Relaxed crystal structures

YAsTe (Pnma), relaxed in r2SCANh:
{"group": "Pnma", "cell": {"a": 7.558, "b": 4.049, "c": 9.948}, "sites": [["Y", "4c", 0.2309, 0.25, 0.1591], ["As", "4c", 0.0946, 0.25, 0.4609], ["Te", "4c", 0.0855, 0.25, 0.8517]]}

RbTbO2 (R-3m), relaxed in r2SCANh:
{"group": "R-3m", "cell": {"a": 3.496, "c": 19.516}, "sites": [["Rb", "3a", 0, 0, 0], ["Tb", "3b", 0, 0, 0.5], ["O", "6c", 0, 0, 0.2255]]}

YBiO4 (P2/c), relaxed in r2SCANh:
{"group": "P2/c", "cell": {"a": 5.205, "b": 5.471, "c": 5.47, "beta": 90.64}, "sites": [["Y", "2e", 0, 0.2474, 0.25], ["Bi", "2f", 0.5, 0.7446, 0.25], ["O", "4g", 0.248, 0.0522, 0.5544], ["O", "4g", 0.249, 0.4496, 0.9521]]}

YBiO4 (P21/c), relaxed in r2SCANh:
{"group": "P2_1/c", "cell": {"a": 7.696, "b": 5.426, "c": 7.686, "beta": 96.57}, "sites": [["Y", "4e", 0.3642, 0.7692, 0.1141], ["Bi", "4e", 0.1615, 0.2719, 0.3192], ["O", "4e", 0.1701, 0.0968, 0.0735], ["O", "4e", 0.0793, 0.5982, 0.18], ["O", "4e", 0.391, 0.4905, 0.3327], ["O", "4e", 0.3357, 0.9949, 0.3873]]}

KTbO2 (R-3m), relaxed in r2SCANh:
{"group": "R-3m", "cell": {"a": 3.472, "c": 18.577}, "sites": [["K", "3a", 0, 0, 0], ["Tb", "3b", 0, 0, 0.5], ["O", "6c", 0, 0, 0.229]]}
